Relaxed structures: Pnma PdGe(011) on P-3m1 Sb2Te(0001)

3 cells of PdGe(011) on 8 of Sb2Te(0001), with [01-1] along [1-100]; the film is strained by +3.6% and −0.2% in the plane and −1.5% along its normal. The learned potential PET-MAD placed the film on the substrate, for up to three pairs of terminations. DFT then relaxed up to 6 Å on each side of the interface, with the rest of the substrate held and the rest of the film rigid, and the same atoms of each slab alone.

The interface (48 Ge, 48 Pd, 48 Sb and 24 Te atoms), relaxed in r2SCAN+rVV10:
168
Lattice="0 7.4751 0 -17.2629 0 0 0 0 40.96" pbc="T T F"
Te -12.947 2.493 6.507
Te -8.631 2.493 6.507
Te -4.315 2.493 6.507
Te 0 2.493 6.507
Te -15.105 6.23 6.507
Te -10.789 6.23 6.507
Te -6.473 6.23 6.507
Te -2.158 6.23 6.507
Sb -15.1 1.25 8.185
Sb -10.785 1.25 8.185
Sb -6.469 1.25 8.185
Sb -2.153 1.25 8.185
Sb -17.258 4.988 8.185
Sb -12.943 4.988 8.185
Sb -8.627 4.988 8.185
Sb -4.311 4.988 8.185
Te -12.947 0.002 10.149
Te -8.631 0.002 10.149
Te -4.315 0.002 10.149
Te 0.001 0.002 10.149
Te -15.104 3.739 10.149
Te -10.789 3.739 10.149
Te -6.473 3.739 10.149
Te -2.157 3.739 10.149
Sb -12.947 2.492 12.068
Sb -8.632 2.492 12.068
Sb -4.316 2.492 12.068
Sb 0 2.492 12.068
Sb -15.105 6.229 12.068
Sb -10.789 6.229 12.068
Sb -6.474 6.229 12.068
Sb -2.158 6.229 12.068
Te -15.105 1.246 13.758
Te -10.789 1.246 13.758
Te -6.474 1.246 13.758
Te -2.158 1.246 13.758
Te -12.947 4.983 13.758
Te -8.632 4.983 13.758
Te -4.316 4.983 13.758
Te 0 4.983 13.758
Sb -12.947 0 16.309
Sb -8.632 0 16.309
Sb -4.316 0 16.309
Sb 0 0 16.309
Sb -15.105 3.737 16.309
Sb -10.789 3.737 16.309
Sb -6.474 3.737 16.309
Sb -2.158 3.737 16.309
Sb -17.25 2.477 17.844
Sb -12.951 2.487 17.834
Sb -8.627 2.493 17.84
Sb -4.316 2.501 17.841
Sb -15.103 6.223 17.836
Sb -10.801 6.216 17.843
Sb -6.473 6.238 17.841
Sb -2.161 6.231 17.839
Sb -15.028 1.329 19.995
Sb -13.017 5.079 19.994
Sb -10.73 1.149 20.096
Sb -2.191 1.391 20.098
Sb -0.076 4.883 20.094
Sb -8.593 5.125 20.102
Sb -6.498 1.312 20.2
Sb -4.288 5.041 20.201
Sb -10.793 3.731 21.348
Sb -17.258 7.464 21.341
Sb -15.134 3.755 21.647
Sb -12.917 0.015 21.676
Sb -4.284 0.089 21.671
Sb -6.502 3.832 21.68
Sb -8.594 0.051 21.834
Sb -2.209 3.776 21.857
Ge -4.827 2.709 23.729
Ge -5.882 6.447 23.74
Ge -16.5 2.634 23.792
Ge -11.484 6.365 23.786
Ge -10.733 2.787 23.875
Ge -17.247 6.524 23.87
Pd -9.658 0.489 24.437
Pd -1.065 4.228 24.442
Pd -3.947 0.449 24.539
Pd -6.764 4.182 24.53
Pd -15.397 0.485 24.682
Pd -12.501 1.23 24.739
Pd -12.583 4.223 24.692
Pd -15.479 4.97 24.741
Pd -6.705 1.194 24.838
Pd -4.009 4.936 24.834
Pd -1.016 1.193 24.925
Pd -9.703 4.926 24.929
Ge -14.4 2.736 25.466
Ge -8.561 2.71 25.454
Ge -2.857 2.733 25.514
Ge -2.15 6.45 25.453
Ge -13.581 6.474 25.469
Ge -7.864 6.471 25.511
Ge -10.791 1.001 26.674
Ge -5.019 0.997 26.731
Ge -17.186 4.741 26.675
Ge -5.696 4.734 26.728
Ge -16.554 1.028 26.8
Ge -11.424 4.766 26.805
Pd -12.581 2.599 27.457
Pd -6.818 2.561 27.498
Pd -1.085 2.61 27.488
Pd -15.397 6.338 27.457
Pd -9.629 6.345 27.492
Pd -3.897 6.3 27.5
Pd -15.447 3.165 27.798
Pd -9.68 3.151 27.756
Pd -3.933 3.164 27.798
Pd -12.532 6.904 27.799
Pd -6.782 6.902 27.795
Pd -1.034 6.889 27.757
Ge -14.311 1.021 28.584
Ge -8.575 1.01 28.586
Ge -2.813 0.998 28.581
Ge -7.9 4.734 28.579
Ge -2.14 4.748 28.585
Ge -13.667 4.757 28.583
Ge -17.241 3.001 29.718
Ge -11.487 3.001 29.718
Ge -5.732 3.001 29.718
Ge -16.492 6.738 29.719
Ge -10.738 6.738 29.719
Ge -4.983 6.738 29.719
Pd -12.547 0.809 30.501
Pd -6.792 0.809 30.501
Pd -1.038 0.809 30.501
Pd -15.43 4.546 30.502
Pd -9.676 4.546 30.502
Pd -3.922 4.546 30.502
Pd -15.468 1.445 30.813
Pd -9.714 1.445 30.813
Pd -3.959 1.445 30.813
Pd -12.509 5.185 30.809
Pd -6.755 5.185 30.809
Pd -1 5.185 30.809
Ge -13.656 2.995 31.551
Ge -7.902 2.995 31.551
Ge -2.147 2.995 31.551
Ge -14.323 6.732 31.551
Ge -8.569 6.732 31.551
Ge -2.814 6.732 31.551
Ge -17.238 1.316 32.826
Ge -11.483 1.316 32.826
Ge -5.729 1.316 32.826
Ge -16.488 5.053 32.824
Ge -10.734 5.053 32.824
Ge -4.979 5.053 32.824
Pd -15.358 2.844 33.443
Pd -9.604 2.844 33.443
Pd -3.85 2.844 33.443
Pd -12.614 6.582 33.437
Pd -6.859 6.582 33.437
Pd -1.105 6.582 33.437
Pd -12.578 3.579 33.664
Pd -6.823 3.579 33.664
Pd -1.069 3.579 33.664
Pd -15.395 7.316 33.669
Pd -9.641 7.316 33.669
Pd -3.886 7.316 33.669
Ge -13.568 1.343 34.495
Ge -7.814 1.343 34.495
Ge -2.06 1.343 34.495
Ge -14.401 5.082 34.494
Ge -8.647 5.082 34.494
Ge -2.893 5.082 34.494

The strained slab of Pnma PdGe(011) alone (48 Ge and 48 Pd atoms), relaxed in r2SCAN+rVV10:
96
Lattice="0 7.4751 0 -17.2629 0 0 0 0 24" pbc="T T F"
Ge -16.468 2.591 6.614
Ge -10.714 2.591 6.614
Ge -4.959 2.591 6.614
Ge -11.51 6.328 6.613
Ge -5.756 6.328 6.613
Ge -0.002 6.328 6.613
Pd -15.462 0.359 7.515
Pd -9.707 0.359 7.515
Pd -3.953 0.359 7.515
Pd -12.517 4.097 7.515
Pd -6.763 4.097 7.515
Pd -1.009 4.096 7.515
Pd -12.484 1.11 7.691
Pd -6.73 1.11 7.691
Pd -0.976 1.11 7.691
Pd -15.495 4.848 7.691
Pd -9.74 4.848 7.691
Pd -3.986 4.848 7.691
Ge -14.371 2.623 8.281
Ge -8.617 2.623 8.281
Ge -2.863 2.623 8.281
Ge -13.607 6.361 8.281
Ge -7.853 6.361 8.281
Ge -2.099 6.361 8.281
Ge -16.557 0.998 9.624
Ge -10.803 0.998 9.624
Ge -5.048 0.998 9.624
Ge -17.177 4.736 9.624
Ge -11.422 4.736 9.624
Ge -5.668 4.736 9.624
Pd -12.588 2.577 10.305
Pd -6.834 2.577 10.305
Pd -1.079 2.577 10.305
Pd -15.391 6.315 10.306
Pd -9.637 6.315 10.305
Pd -3.883 6.315 10.306
Pd -15.436 3.134 10.629
Pd -9.681 3.134 10.63
Pd -3.927 3.134 10.63
Pd -12.544 6.871 10.629
Pd -6.79 6.871 10.629
Pd -1.035 6.871 10.629
Ge -14.319 0.986 11.428
Ge -8.565 0.986 11.428
Ge -2.811 0.986 11.428
Ge -13.66 4.723 11.427
Ge -7.906 4.723 11.427
Ge -2.151 4.723 11.427
Ge -17.242 2.961 12.568
Ge -11.488 2.961 12.568
Ge -5.733 2.961 12.568
Ge -16.493 6.698 12.568
Ge -10.739 6.698 12.568
Ge -4.984 6.698 12.568
Pd -12.547 0.768 13.35
Pd -6.793 0.768 13.35
Pd -1.039 0.768 13.35
Pd -15.431 4.505 13.351
Pd -9.677 4.505 13.351
Pd -3.923 4.505 13.351
Pd -15.469 1.404 13.663
Pd -9.715 1.404 13.663
Pd -3.96 1.404 13.663
Pd -12.51 5.144 13.658
Pd -6.755 5.144 13.658
Pd -1.001 5.144 13.658
Ge -13.657 2.954 14.4
Ge -7.902 2.954 14.4
Ge -2.148 2.954 14.4
Ge -14.324 6.692 14.4
Ge -8.57 6.692 14.4
Ge -2.815 6.692 14.4
Ge -17.239 1.276 15.676
Ge -11.484 1.276 15.676
Ge -5.73 1.276 15.676
Ge -16.489 5.013 15.673
Ge -10.735 5.013 15.673
Ge -4.98 5.013 15.673
Pd -15.359 2.803 16.293
Pd -9.605 2.803 16.293
Pd -3.851 2.803 16.293
Pd -12.614 6.541 16.287
Pd -6.86 6.541 16.287
Pd -1.106 6.541 16.287
Pd -12.579 3.538 16.513
Pd -6.824 3.538 16.513
Pd -1.07 3.538 16.513
Pd -15.396 7.276 16.519
Pd -9.642 7.276 16.519
Pd -3.887 7.276 16.519
Ge -13.569 1.303 17.344
Ge -7.815 1.303 17.344
Ge -2.061 1.303 17.344
Ge -14.402 5.042 17.343
Ge -8.648 5.042 17.343
Ge -2.894 5.042 17.343

The interface (48 Ge, 48 Pd, 48 Sb and 24 Te atoms), relaxed in r2SCAN+rVV10:
168
Lattice="0 7.4751 0 -17.2629 0 0 0 0 43.2" pbc="T T F"
Sb -17.259 0.003 7.527
Sb -12.943 0.003 7.527
Sb -8.627 0.003 7.527
Sb -4.311 0.003 7.527
Sb -15.101 3.74 7.527
Sb -10.785 3.74 7.527
Sb -6.469 3.74 7.527
Sb -2.154 3.74 7.527
Sb -17.258 2.499 9.042
Sb -12.942 2.499 9.042
Sb -8.626 2.499 9.042
Sb -4.31 2.499 9.042
Sb -15.1 6.237 9.042
Sb -10.784 6.237 9.042
Sb -6.468 6.237 9.042
Sb -2.152 6.237 9.042
Sb -15.109 1.243 11.344
Sb -10.793 1.243 11.344
Sb -6.477 1.243 11.344
Sb -2.162 1.243 11.344
Sb -12.951 4.981 11.344
Sb -8.635 4.981 11.344
Sb -4.319 4.981 11.344
Sb -0.004 4.981 11.344
Sb -12.947 0 12.858
Sb -8.632 0 12.858
Sb -4.316 0 12.858
Sb 0 0 12.858
Sb -15.105 3.737 12.858
Sb -10.789 3.737 12.858
Sb -6.474 3.737 12.858
Sb -2.158 3.737 12.858
Te -12.947 2.492 15.409
Te -8.632 2.492 15.409
Te -4.316 2.492 15.409
Te 0 2.492 15.409
Te -15.105 6.229 15.409
Te -10.789 6.229 15.409
Te -6.474 6.229 15.409
Te -2.158 6.229 15.409
Sb -15.105 1.246 17.099
Sb -10.789 1.246 17.099
Sb -6.474 1.246 17.099
Sb -2.158 1.246 17.099
Sb -12.947 4.983 17.099
Sb -8.632 4.983 17.099
Sb -4.316 4.983 17.099
Sb 0 4.983 17.099
Te -8.632 0.002 19.008
Te -15.096 3.739 19.004
Te -12.972 7.468 19.05
Te -4.294 0.016 19.062
Te -0.015 0.009 19.107
Te -10.767 3.731 19.055
Te -6.459 3.747 19.108
Te -2.18 3.753 19.059
Sb -12.868 2.611 20.908
Sb -10.861 6.357 20.901
Sb -0.059 2.563 20.977
Sb -6.416 6.29 20.985
Sb -8.558 2.443 21.066
Sb -4.343 2.528 21.068
Sb -15.185 6.181 21.061
Sb -2.134 6.264 21.07
Te -15.127 1.228 22.579
Te -8.617 4.97 22.58
Te -10.815 1.222 22.747
Te -2.109 1.296 22.733
Te -12.913 4.962 22.732
Te -4.363 5.033 22.745
Te -6.449 1.271 22.888
Te -0.024 5.003 22.892
Ge -9.349 0.121 25
Ge -3.652 0.192 24.991
Ge -14.303 3.862 25.01
Ge -2.725 3.925 24.977
Ge -15.075 0.219 25.128
Ge -8.569 3.96 25.132
Pd -7.517 1.682 25.7
Pd -16.133 5.419 25.708
Pd -1.765 1.685 25.83
Pd -4.611 5.421 25.817
Pd -13.241 1.69 25.906
Pd -10.405 5.429 25.914
Pd -10.333 2.42 26.036
Pd -4.537 2.407 26.05
Pd -1.842 6.146 26.045
Pd -13.311 6.159 26.038
Pd -16.089 2.409 26.136
Pd -7.559 6.144 26.138
Ge -17.245 0.183 26.674
Ge -11.429 0.198 26.704
Ge -5.709 0.211 26.719
Ge -12.216 3.934 26.701
Ge -6.395 3.922 26.675
Ge -0.679 3.948 26.722
Ge -8.613 2.219 27.934
Ge -15.031 5.959 27.937
Ge -2.863 2.226 27.981
Ge -14.382 2.252 28.029
Ge -9.263 5.989 28.032
Ge -3.52 5.962 27.976
Pd -13.235 0.081 28.7
Pd -7.463 0.083 28.719
Pd -1.73 0.055 28.721
Pd -16.181 3.823 28.716
Pd -10.409 3.817 28.7
Pd -4.653 3.792 28.721
Pd -16.131 0.636 28.976
Pd -4.62 0.65 29.016
Pd -10.369 0.655 29.022
Pd -13.276 4.39 29.022
Pd -7.512 4.372 28.976
Pd -1.763 4.388 29.02
Ge -12.148 2.243 29.817
Ge -6.406 2.233 29.816
Ge -0.646 2.222 29.81
Ge -17.24 5.972 29.815
Ge -11.497 5.979 29.815
Ge -5.734 5.958 29.808
Ge -14.326 0.482 30.952
Ge -8.571 0.482 30.952
Ge -2.817 0.482 30.952
Ge -15.074 4.22 30.951
Ge -9.32 4.22 30.951
Ge -3.566 4.22 30.951
Pd -16.134 2.028 31.734
Pd -10.38 2.028 31.734
Pd -4.626 2.028 31.734
Pd -13.264 5.765 31.734
Pd -7.51 5.765 31.734
Pd -1.755 5.765 31.734
Pd -13.302 2.664 32.046
Pd -7.547 2.664 32.046
Pd -1.793 2.664 32.046
Pd -16.097 6.404 32.041
Pd -10.342 6.404 32.041
Pd -4.588 6.404 32.041
Ge -12.157 0.476 32.783
Ge -6.402 0.476 32.783
Ge -0.648 0.476 32.783
Ge -17.244 4.213 32.784
Ge -11.489 4.213 32.784
Ge -5.735 4.213 32.784
Ge -15.071 2.535 34.059
Ge -9.317 2.535 34.059
Ge -3.562 2.535 34.059
Ge -14.322 6.272 34.056
Ge -8.567 6.272 34.056
Ge -2.813 6.272 34.056
Pd -16.201 0.326 34.67
Pd -10.447 0.326 34.67
Pd -4.693 0.326 34.67
Pd -13.192 4.063 34.676
Pd -7.438 4.063 34.676
Pd -1.683 4.063 34.676
Pd -13.229 1.06 34.902
Pd -7.474 1.06 34.902
Pd -1.72 1.06 34.902
Pd -16.166 4.798 34.896
Pd -10.411 4.798 34.896
Pd -4.657 4.798 34.896
Ge -17.156 2.562 35.727
Ge -11.402 2.562 35.727
Ge -5.648 2.562 35.727
Ge -12.235 6.301 35.726
Ge -6.481 6.301 35.726
Ge -0.726 6.301 35.726
